Relaxed structures from a DFT study of CCCCC adsorbed on Si-terminated CoSi2(111)

They can include metastable forms and reference structures, such as a clean host or a free molecule. Learned potentials proposed many of the starting structures, and made any amorphous part.

A slab (C5Co36Si72), relaxed in rev-vdW-DF2 with the first 54 atoms held:
113
Lattice="11.3475 0 0 -5.6737 9.8272 0 0 0 27.5" pbc="T T F"
Si 0 2.184 6
Si 3.783 2.184 6
Si 7.565 2.184 6
Si -1.891 5.46 6
Si 1.891 5.46 6
Si 5.674 5.46 6
Si -3.782 8.735 6
Si 0 8.735 6
Si 3.783 8.735 6
Co 1.891 1.092 6.772
Co 5.674 1.092 6.772
Co 9.456 1.092 6.772
Co 0 4.368 6.772
Co 3.783 4.368 6.772
Co 7.565 4.368 6.772
Co -1.891 7.643 6.772
Co 1.891 7.643 6.772
Co 5.674 7.643 6.772
Si 0 0 7.544
Si 3.783 0 7.544
Si 7.565 0 7.544
Si -1.891 3.276 7.544
Si 1.891 3.276 7.544
Si 5.674 3.276 7.544
Si -3.783 6.552 7.544
Si 0 6.552 7.544
Si 3.783 6.552 7.544
Si 1.891 1.092 9.088
Si 5.674 1.092 9.088
Si 9.456 1.092 9.088
Si 0 4.368 9.088
Si 3.783 4.368 9.088
Si 7.565 4.368 9.088
Si -1.891 7.643 9.088
Si 1.891 7.643 9.088
Si 5.674 7.643 9.088
Co 0 0 9.861
Co 3.783 0 9.861
Co 7.565 0 9.861
Co -1.891 3.276 9.861
Co 1.891 3.276 9.861
Co 5.674 3.276 9.861
Co -3.783 6.552 9.861
Co 0 6.552 9.861
Co 3.783 6.552 9.861
Si 0 2.184 10.633
Si 3.783 2.184 10.633
Si 7.565 2.184 10.633
Si -1.891 5.46 10.633
Si 1.891 5.46 10.633
Si 5.674 5.46 10.633
Si -3.782 8.735 10.633
Si 0 8.735 10.633
Si 3.783 8.735 10.633
Si 7.583 0.016 12.186
Si -1.88 3.266 12.183
Si 1.908 3.257 12.187
Si 5.71 3.271 12.193
Si -3.765 6.534 12.177
Si 0.006 6.525 12.192
Si 3.824 6.535 12.194
Si -5.668 9.817 12.187
Si -1.866 9.817 12.181
Co 0.004 2.171 12.946
Co 3.806 2.176 12.929
Co 1.919 5.441 12.922
Co -3.766 8.725 12.916
Co 0.024 8.724 12.923
Co 3.786 8.733 12.931
Co 7.593 2.198 12.988
Co -1.903 5.437 12.979
Co 5.719 5.441 12.982
Si 1.908 1.088 13.68
Si 5.696 1.082 13.701
Si 9.469 1.082 13.743
Si 0.009 4.36 13.679
Si 3.807 4.359 13.71
Si -1.885 7.638 13.672
Si 1.904 7.631 13.687
Si 5.682 7.646 13.682
Si 7.573 4.355 13.824
Si 0.036 2.148 15.248
Si 3.807 2.172 15.228
Si 1.919 5.447 15.223
Si -0.03 8.707 15.213
Si 3.756 8.725 15.238
Si -3.773 8.783 15.194
Si 7.589 2.195 15.283
Si -1.918 5.47 15.293
Si 5.719 5.457 15.299
Co 1.925 1.11 15.995
Co 5.716 1.056 16.002
Co 0.032 4.38 15.964
Co 3.802 4.371 16.02
Co -1.922 7.649 15.972
Co 1.877 7.614 15.99
Co 5.662 7.663 15.966
Co 9.491 1.057 16.089
Co 7.54 4.341 16.293
Si -1.738 3.273 16.628
Si -0.011 6.557 16.636
Si -5.591 9.797 16.644
Si 3.796 0.004 16.671
Si 5.569 3.196 16.691
Si 1.916 3.287 16.677
Si 3.78 6.561 16.653
Si -3.833 6.759 16.782
Si 1.823 9.679 16.77
C 8.566 0.786 17.913
C 7.638 5.554 18.109
C 8.763 3.263 18.366
C 8.625 1.925 18.494
C 8.069 4.43 18.491

A slab (C5Co36Si72), relaxed in rev-vdW-DF2 with the first 54 atoms held:
113
Lattice="11.3475 0 0 -5.6737 9.8272 0 0 0 27.5" pbc="T T F"
Si 0 2.184 6
Si 3.783 2.184 6
Si 7.565 2.184 6
Si -1.891 5.46 6
Si 1.891 5.46 6
Si 5.674 5.46 6
Si -3.782 8.735 6
Si 0 8.735 6
Si 3.783 8.735 6
Co 1.891 1.092 6.772
Co 5.674 1.092 6.772
Co 9.456 1.092 6.772
Co 0 4.368 6.772
Co 3.783 4.368 6.772
Co 7.565 4.368 6.772
Co -1.891 7.643 6.772
Co 1.891 7.643 6.772
Co 5.674 7.643 6.772
Si 0 0 7.544
Si 3.783 0 7.544
Si 7.565 0 7.544
Si -1.891 3.276 7.544
Si 1.891 3.276 7.544
Si 5.674 3.276 7.544
Si -3.783 6.552 7.544
Si 0 6.552 7.544
Si 3.783 6.552 7.544
Si 1.891 1.092 9.088
Si 5.674 1.092 9.088
Si 9.456 1.092 9.088
Si 0 4.368 9.088
Si 3.783 4.368 9.088
Si 7.565 4.368 9.088
Si -1.891 7.643 9.088
Si 1.891 7.643 9.088
Si 5.674 7.643 9.088
Co 0 0 9.861
Co 3.783 0 9.861
Co 7.565 0 9.861
Co -1.891 3.276 9.861
Co 1.891 3.276 9.861
Co 5.674 3.276 9.861
Co -3.783 6.552 9.861
Co 0 6.552 9.861
Co 3.783 6.552 9.861
Si 0 2.184 10.633
Si 3.783 2.184 10.633
Si 7.565 2.184 10.633
Si -1.891 5.46 10.633
Si 1.891 5.46 10.633
Si 5.674 5.46 10.633
Si -3.782 8.735 10.633
Si 0 8.735 10.633
Si 3.783 8.735 10.633
Si 0.027 0.018 12.203
Si 7.593 0.008 12.187
Si 1.916 3.208 12.174
Si -1.87 3.27 12.181
Si 5.703 3.262 12.187
Si -3.748 6.522 12.2
Si 3.79 6.532 12.172
Si -0.02 6.574 12.165
Si -1.878 9.825 12.193
Co 1.837 5.399 12.828
Co 7.592 2.181 12.949
Co 5.68 5.454 12.945
Co -3.771 8.712 12.936
Co 3.82 8.73 12.946
Co 0.007 8.761 12.947
Co 0.011 2.197 13.026
Co 3.82 2.167 12.978
Co -1.851 5.448 13.003
Si 1.897 7.622 13.575
Si 1.917 1.063 13.72
Si 3.767 4.367 13.665
Si 7.578 4.365 13.732
Si 5.695 7.632 13.745
Si -1.879 7.653 13.727
Si 5.702 1.103 13.787
Si 9.455 1.073 13.773
Si -0.012 4.352 13.776
Si 1.824 5.421 15.019
Si 7.615 2.21 15.242
Si 5.7 5.426 15.231
Si 0.099 8.754 15.233
Si -0.018 2.216 15.345
Si 3.827 2.237 15.295
Si -1.786 5.438 15.348
Si -3.789 8.684 15.259
Si 3.823 8.768 15.277
Co 2.053 7.475 15.8
Co 1.91 1.028 16.014
Co 7.602 4.354 16.043
Co 3.643 4.523 15.962
Co -1.841 7.687 16.029
Co 5.746 1.134 16.145
Co 9.422 1.098 16.13
Co 5.673 7.593 16.095
Co 0.3 4.608 16.478
Si 3.827 0.02 16.68
Si -3.714 6.555 16.68
Si -5.656 9.799 16.703
Si -1.772 3.358 16.811
Si 5.652 3.4 16.925
Si 1.883 2.969 16.952
Si -0.043 6.84 17.004
Si 1.847 9.577 16.969
C 1.998 5.252 17.549
Si 4.383 6.433 17.502
C 2.492 6.654 17.699
C 1.556 7.742 17.669
C 2.962 4.19 17.832
C 4.378 4.531 17.82

A slab (C5Co36Si72), relaxed in rev-vdW-DF2 with the first 54 atoms held:
113
Lattice="11.3475 0 0 -5.6737 9.8272 0 0 0 27.5" pbc="T T F"
Si 0 2.184 6
Si 3.783 2.184 6
Si 7.565 2.184 6
Si -1.891 5.46 6
Si 1.891 5.46 6
Si 5.674 5.46 6
Si -3.782 8.735 6
Si 0 8.735 6
Si 3.783 8.735 6
Co 1.891 1.092 6.772
Co 5.674 1.092 6.772
Co 9.456 1.092 6.772
Co 0 4.368 6.772
Co 3.783 4.368 6.772
Co 7.565 4.368 6.772
Co -1.891 7.643 6.772
Co 1.891 7.643 6.772
Co 5.674 7.643 6.772
Si 0 0 7.544
Si 3.783 0 7.544
Si 7.565 0 7.544
Si -1.891 3.276 7.544
Si 1.891 3.276 7.544
Si 5.674 3.276 7.544
Si -3.783 6.552 7.544
Si 0 6.552 7.544
Si 3.783 6.552 7.544
Si 1.891 1.092 9.088
Si 5.674 1.092 9.088
Si 9.456 1.092 9.088
Si 0 4.368 9.088
Si 3.783 4.368 9.088
Si 7.565 4.368 9.088
Si -1.891 7.643 9.088
Si 1.891 7.643 9.088
Si 5.674 7.643 9.088
Co 0 0 9.861
Co 3.783 0 9.861
Co 7.565 0 9.861
Co -1.891 3.276 9.861
Co 1.891 3.276 9.861
Co 5.674 3.276 9.861
Co -3.783 6.552 9.861
Co 0 6.552 9.861
Co 3.783 6.552 9.861
Si 0 2.184 10.633
Si 3.783 2.184 10.633
Si 7.565 2.184 10.633
Si -1.891 5.46 10.633
Si 1.891 5.46 10.633
Si 5.674 5.46 10.633
Si -3.782 8.735 10.633
Si 0 8.735 10.633
Si 3.783 8.735 10.633
Si -1.863 3.258 12.198
Si 1.917 3.256 12.197
Si 5.702 3.257 12.193
Si -3.755 6.545 12.189
Si 0.025 6.537 12.184
Si 3.81 6.544 12.188
Si -5.647 9.819 12.188
Si -1.862 9.82 12.182
Si 1.917 9.821 12.182
Co 3.811 2.169 12.944
Co 7.588 2.169 12.946
Co 5.7 5.446 12.935
Co -1.87 5.452 12.939
Co 1.919 5.451 12.934
Co -3.751 8.735 12.942
Co 0.025 8.727 12.928
Co 3.801 8.734 12.945
Co 0.025 2.171 12.966
Si 1.917 1.087 13.733
Si 5.694 1.076 13.729
Si 9.472 1.087 13.737
Si 0.021 4.365 13.71
Si 3.801 4.353 13.705
Si 7.587 4.351 13.709
Si -1.866 7.642 13.701
Si 1.906 7.639 13.701
Si 5.695 7.639 13.669
Si 5.693 5.438 15.246
Si -1.876 5.468 15.245
Si 1.912 5.469 15.241
Si -3.714 8.727 15.238
Si 0.018 8.698 15.214
Si 3.749 8.727 15.24
Si 3.822 2.137 15.26
Si 7.56 2.138 15.262
Si 0.016 2.18 15.283
Co 5.69 7.628 15.945
Co 3.807 4.339 16.008
Co 7.573 4.338 16.011
Co 0.018 4.371 16.022
Co -1.868 7.654 16.02
Co 1.898 7.651 16.021
Co 5.69 1.041 16.051
Co 1.923 1.109 16.079
Co 9.457 1.109 16.081
Si 5.688 9.779 16.501
Si 1.91 3.348 16.648
Si 5.684 3.248 16.681
Si -1.882 3.349 16.654
Si -3.765 6.526 16.655
Si 0.009 6.542 16.697
Si 3.79 6.527 16.653
Si -1.79 9.795 16.872
Si 1.812 9.79 16.878
C 2.513 0.479 17.96
C 8.855 0.485 17.962
C 1.31 0.407 18.42
C 10.059 0.409 18.418
C 0.01 0.095 18.505

A slab (C5Co36Si72), relaxed in rev-vdW-DF2 with the first 54 atoms held:
113
Lattice="11.3475 0 0 -5.6737 9.8272 0 0 0 27.5" pbc="T T F"
Si 0 2.184 6
Si 3.783 2.184 6
Si 7.565 2.184 6
Si -1.891 5.46 6
Si 1.891 5.46 6
Si 5.674 5.46 6
Si -3.782 8.735 6
Si 0 8.735 6
Si 3.783 8.735 6
Co 1.891 1.092 6.772
Co 5.674 1.092 6.772
Co 9.456 1.092 6.772
Co 0 4.368 6.772
Co 3.783 4.368 6.772
Co 7.565 4.368 6.772
Co -1.891 7.643 6.772
Co 1.891 7.643 6.772
Co 5.674 7.643 6.772
Si 0 0 7.544
Si 3.783 0 7.544
Si 7.565 0 7.544
Si -1.891 3.276 7.544
Si 1.891 3.276 7.544
Si 5.674 3.276 7.544
Si -3.783 6.552 7.544
Si 0 6.552 7.544
Si 3.783 6.552 7.544
Si 1.891 1.092 9.088
Si 5.674 1.092 9.088
Si 9.456 1.092 9.088
Si 0 4.368 9.088
Si 3.783 4.368 9.088
Si 7.565 4.368 9.088
Si -1.891 7.643 9.088
Si 1.891 7.643 9.088
Si 5.674 7.643 9.088
Co 0 0 9.861
Co 3.783 0 9.861
Co 7.565 0 9.861
Co -1.891 3.276 9.861
Co 1.891 3.276 9.861
Co 5.674 3.276 9.861
Co -3.783 6.552 9.861
Co 0 6.552 9.861
Co 3.783 6.552 9.861
Si 0 2.184 10.633
Si 3.783 2.184 10.633
Si 7.565 2.184 10.633
Si -1.891 5.46 10.633
Si 1.891 5.46 10.633
Si 5.674 5.46 10.633
Si -3.782 8.735 10.633
Si 0 8.735 10.633
Si 3.783 8.735 10.633
Si 3.8 0.006 12.176
Si 7.578 0.011 12.197
Si 1.913 3.277 12.175
Si 5.701 3.286 12.2
Si 9.449 3.282 12.167
Si -3.773 6.533 12.17
Si -0.003 6.539 12.19
Si 3.806 6.545 12.197
Si -5.665 9.825 12.167
Co -0.008 2.183 12.91
Co 1.898 5.449 12.942
Co -3.78 8.722 12.909
Co 0 8.736 12.937
Co 3.812 2.192 12.955
Co 7.582 2.194 12.982
Co -1.9 5.447 12.964
Co 5.697 5.462 12.98
Co 3.811 8.746 12.958
Si 1.925 1.11 13.657
Si 5.686 1.09 13.746
Si 9.459 1.101 13.748
Si -0.007 4.37 13.714
Si 3.792 4.374 13.745
Si -1.891 7.633 13.71
Si 1.889 7.641 13.685
Si 5.685 7.637 13.748
Si 7.567 4.367 13.795
Si 0.072 2.152 15.104
Si -3.78 8.822 15.103
Si 1.864 5.463 15.242
Si -0.011 8.714 15.237
Si 3.787 8.743 15.223
Si 3.793 2.191 15.278
Si 7.593 2.187 15.289
Si -1.898 5.46 15.266
Si 5.687 5.488 15.286
Co 1.908 1.11 15.97
Co -0.013 4.315 16.033
Co -1.946 7.666 16.027
Co 1.902 7.654 15.983
Co 5.705 1.102 16.073
Co 9.54 1.165 16.125
Co 3.805 4.394 16.076
Co 5.772 7.683 16.124
Co 7.532 4.356 16.183
Si 0.005 6.56 16.634
Si 5.641 3.258 16.719
Si 3.794 6.599 16.668
Si 1.934 9.823 16.668
Si 3.961 0.008 16.885
Si 1.984 3.436 16.893
Si 9.322 3.382 16.933
Si 7.592 6.392 16.936
C -0.405 2.508 16.978
C -3.708 8.231 16.975
Si 5.239 9.579 17.071
C 0.914 2.03 17.574
C -3.463 9.612 17.572
C 1.074 0.625 17.779

A slab (C5Co36Si72), relaxed in rev-vdW-DF2 with the first 54 atoms held:
113
Lattice="11.3475 0 0 -5.6737 9.8272 0 0 0 27.5" pbc="T T F"
Si 0 2.184 6
Si 3.783 2.184 6
Si 7.565 2.184 6
Si -1.891 5.46 6
Si 1.891 5.46 6
Si 5.674 5.46 6
Si -3.782 8.735 6
Si 0 8.735 6
Si 3.783 8.735 6
Co 1.891 1.092 6.772
Co 5.674 1.092 6.772
Co 9.456 1.092 6.772
Co 0 4.368 6.772
Co 3.783 4.368 6.772
Co 7.565 4.368 6.772
Co -1.891 7.643 6.772
Co 1.891 7.643 6.772
Co 5.674 7.643 6.772
Si 0 0 7.544
Si 3.783 0 7.544
Si 7.565 0 7.544
Si -1.891 3.276 7.544
Si 1.891 3.276 7.544
Si 5.674 3.276 7.544
Si -3.783 6.552 7.544
Si 0 6.552 7.544
Si 3.783 6.552 7.544
Si 1.891 1.092 9.088
Si 5.674 1.092 9.088
Si 9.456 1.092 9.088
Si 0 4.368 9.088
Si 3.783 4.368 9.088
Si 7.565 4.368 9.088
Si -1.891 7.643 9.088
Si 1.891 7.643 9.088
Si 5.674 7.643 9.088
Co 0 0 9.861
Co 3.783 0 9.861
Co 7.565 0 9.861
Co -1.891 3.276 9.861
Co 1.891 3.276 9.861
Co 5.674 3.276 9.861
Co -3.783 6.552 9.861
Co 0 6.552 9.861
Co 3.783 6.552 9.861
Si 0 2.184 10.633
Si 3.783 2.184 10.633
Si 7.565 2.184 10.633
Si -1.891 5.46 10.633
Si 1.891 5.46 10.633
Si 5.674 5.46 10.633
Si -3.782 8.735 10.633
Si 0 8.735 10.633
Si 3.783 8.735 10.633
Si -1.869 3.262 12.183
Si 1.917 3.258 12.176
Si 5.683 3.274 12.196
Si 0.035 6.537 12.19
Si 3.804 6.53 12.191
Si 7.575 6.529 12.183
Si -5.643 9.8 12.188
Si -1.88 9.82 12.197
Si 1.921 9.808 12.185
Co 0.025 2.164 12.924
Co 7.58 2.17 12.922
Co -1.872 5.45 12.923
Co 0.023 8.729 12.929
Co 3.812 8.716 12.938
Co 3.793 2.187 12.971
Co 1.922 5.43 12.955
Co 5.679 5.455 12.971
Co -3.769 8.701 12.953
Si 1.902 1.07 13.708
Si 5.684 1.088 13.707
Si 9.469 1.081 13.687
Si 0.018 4.346 13.69
Si 7.584 4.36 13.697
Si -1.873 7.63 13.702
Si 1.91 7.625 13.694
Si 3.802 4.357 13.782
Si 5.686 7.632 13.769
Si -0.032 2.153 15.21
Si 7.583 2.174 15.22
Si -1.834 5.428 15.216
Si 0.007 8.732 15.234
Si 3.81 8.751 15.242
Si 3.763 2.192 15.293
Si 1.889 5.409 15.259
Si 5.694 5.453 15.272
Si -3.776 8.693 15.267
Co 1.876 1.061 16.003
Co 5.674 1.084 16.011
Co 9.439 1.08 16.003
Co 0.024 4.325 15.996
Co 7.603 4.389 15.992
Co -1.869 7.627 16.004
Co 1.881 7.635 15.989
Co 3.831 4.376 16.171
Co 5.68 7.646 16.194
Si 5.795 3.223 16.649
Si 3.718 6.635 16.567
Si -0.024 0.059 16.696
Si 9.462 3.259 16.676
Si 0.008 6.53 16.666
Si -1.889 9.816 16.655
Si 1.877 9.822 16.693
Si 1.786 3.161 16.829
Si -3.607 6.514 16.835
C 6.342 7 17.915
C 2.919 3.877 18.014
C 3.766 4.639 18.596
C 5.555 6.326 18.724
C 4.686 5.457 19.083

A slab (C5Co36Si72), relaxed in rev-vdW-DF2 with the first 54 atoms held:
113
Lattice="11.3475 0 0 -5.6737 9.8272 0 0 0 27.5" pbc="T T F"
Si 0 2.184 6
Si 3.783 2.184 6
Si 7.565 2.184 6
Si -1.891 5.46 6
Si 1.891 5.46 6
Si 5.674 5.46 6
Si -3.782 8.735 6
Si 0 8.735 6
Si 3.783 8.735 6
Co 1.891 1.092 6.772
Co 5.674 1.092 6.772
Co 9.456 1.092 6.772
Co 0 4.368 6.772
Co 3.783 4.368 6.772
Co 7.565 4.368 6.772
Co -1.891 7.643 6.772
Co 1.891 7.643 6.772
Co 5.674 7.643 6.772
Si 0 0 7.544
Si 3.783 0 7.544
Si 7.565 0 7.544
Si -1.891 3.276 7.544
Si 1.891 3.276 7.544
Si 5.674 3.276 7.544
Si -3.783 6.552 7.544
Si 0 6.552 7.544
Si 3.783 6.552 7.544
Si 1.891 1.092 9.088
Si 5.674 1.092 9.088
Si 9.456 1.092 9.088
Si 0 4.368 9.088
Si 3.783 4.368 9.088
Si 7.565 4.368 9.088
Si -1.891 7.643 9.088
Si 1.891 7.643 9.088
Si 5.674 7.643 9.088
Co 0 0 9.861
Co 3.783 0 9.861
Co 7.565 0 9.861
Co -1.891 3.276 9.861
Co 1.891 3.276 9.861
Co 5.674 3.276 9.861
Co -3.783 6.552 9.861
Co 0 6.552 9.861
Co 3.783 6.552 9.861
Si 0 2.184 10.633
Si 3.783 2.184 10.633
Si 7.565 2.184 10.633
Si -1.891 5.46 10.633
Si 1.891 5.46 10.633
Si 5.674 5.46 10.633
Si -3.782 8.735 10.633
Si 0 8.735 10.633
Si 3.783 8.735 10.633
Si 7.577 0.011 12.215
Si -1.863 3.233 12.184
Si 1.913 3.254 12.187
Si 5.698 3.267 12.188
Si -3.745 6.531 12.178
Si 0.051 6.558 12.18
Si 3.801 6.566 12.19
Si -1.877 9.804 12.19
Si 5.671 9.795 12.198
Co 0.018 2.139 12.946
Co 3.805 2.159 12.937
Co -1.825 5.427 12.864
Co 1.926 5.458 12.925
Co 5.687 5.473 12.921
Co -3.791 8.705 12.941
Co 7.581 2.202 13.003
Co 0.013 8.73 12.972
Co 3.777 8.734 12.986
Si 1.914 1.054 13.73
Si 5.694 1.084 13.749
Si 0.047 4.334 13.673
Si 3.806 4.355 13.693
Si 7.599 4.409 13.684
Si -1.886 7.618 13.67
Si 9.456 1.087 13.77
Si 1.89 7.632 13.76
Si 5.663 7.643 13.763
Si -1.721 5.408 15.117
Si 3.778 2.182 15.223
Si 1.934 5.41 15.231
Si 5.641 5.465 15.198
Si 0.065 2.132 15.255
Si 7.587 2.327 15.337
Si -3.806 8.721 15.26
Si -0.059 8.709 15.297
Si 3.782 8.727 15.322
Co 1.946 1.047 16.047
Co 0.055 4.3 15.986
Co 3.836 4.332 15.997
Co 7.65 4.699 15.972
Co -1.994 7.526 15.962
Co 5.696 1.13 16.064
Co 9.445 1.145 16.092
Co 1.826 7.613 16.085
Co 5.683 7.599 16.124
Si 11.341 0.002 16.72
Si 1.935 3.26 16.693
Si 3.73 6.504 16.7
Si 1.885 9.813 16.683
Si 3.813 0.024 16.881
Si -1.829 3.346 16.859
Si 5.713 3.318 16.862
Si 0.04 6.39 16.871
Si 6.748 6.314 17.637
C -1.824 8.251 17.727
C 6.886 4.405 17.82
C 8.366 4.521 17.854
C -2.744 5.974 17.93
C -1.622 6.884 17.858
